Relaxed structures: Cmcm ScSi(010) on P-43m Cu3NbS4(110)

6 cells of ScSi(010) on 2 of Cu3NbS4(110), with [100] along [1-10]; the film is strained by −0.9% and −3.4% in the plane and +1.0% along its normal. The learned potential PET-MAD placed the film on the substrate, for up to three pairs of terminations. DFT then relaxed up to 6 Å on each side of the interface, with the rest of the substrate held and the rest of the film rigid, and the same atoms of each slab alone.

The strained slab of Cmcm ScSi(010) alone (36 Sc and 36 Si atoms), relaxed in r2SCAN+rVV10:
72
Lattice="0 7.7043 0 -10.8955 0 0 0 0 25.6" pbc="T T F"
Sc -8.095 2.02 6.536
Sc -4.463 2.02 6.536
Sc -0.831 2.02 6.536
Sc -8.095 5.872 6.536
Sc -4.463 5.872 6.536
Sc -0.831 5.872 6.536
Si -9.911 0.094 6.987
Si -6.279 0.094 6.987
Si -2.647 0.094 6.987
Si -9.911 3.946 6.987
Si -6.279 3.946 6.987
Si -2.647 3.946 6.987
Si -8.095 0.094 8.622
Si -4.463 0.094 8.622
Si -0.831 0.094 8.622
Si -8.095 3.946 8.622
Si -4.463 3.946 8.622
Si -0.831 3.946 8.622
Sc -9.911 2.02 9.211
Sc -6.279 2.02 9.211
Sc -2.647 2.02 9.211
Sc -9.911 5.872 9.211
Sc -6.279 5.872 9.211
Sc -2.647 5.872 9.211
Sc -8.094 0.094 11.39
Sc -4.462 0.094 11.39
Sc -0.83 0.094 11.39
Sc -8.094 3.946 11.39
Sc -4.462 3.946 11.39
Sc -0.83 3.946 11.39
Si -9.91 2.02 12.005
Si -6.278 2.02 12.005
Si -2.646 2.02 12.005
Si -9.91 5.872 12.005
Si -6.278 5.872 12.005
Si -2.646 5.872 12.005
Si -8.094 2.02 13.595
Si -4.462 2.02 13.595
Si -0.831 2.02 13.595
Si -8.094 5.872 13.595
Si -4.462 5.872 13.595
Si -0.831 5.872 13.595
Sc -9.91 0.094 14.21
Sc -6.278 0.094 14.21
Sc -2.647 0.094 14.21
Sc -9.91 3.946 14.21
Sc -6.278 3.946 14.21
Sc -2.647 3.946 14.21
Sc -8.098 2.02 16.341
Sc -4.467 2.02 16.341
Sc -0.835 2.02 16.341
Sc -8.098 5.873 16.341
Sc -4.467 5.873 16.341
Sc -0.835 5.873 16.341
Si -9.915 0.095 16.971
Si -6.283 0.095 16.971
Si -2.651 0.095 16.971
Si -9.915 3.947 16.971
Si -6.283 3.947 16.971
Si -2.651 3.947 16.971
Si -8.098 0.097 18.553
Si -4.467 0.097 18.553
Si -0.835 0.097 18.553
Si -8.098 3.949 18.553
Si -4.467 3.949 18.553
Si -0.835 3.949 18.553
Sc -9.916 2.023 19.061
Sc -6.284 2.023 19.061
Sc -2.652 2.023 19.061
Sc -9.916 5.875 19.061
Sc -6.284 5.875 19.061
Sc -2.652 5.875 19.061
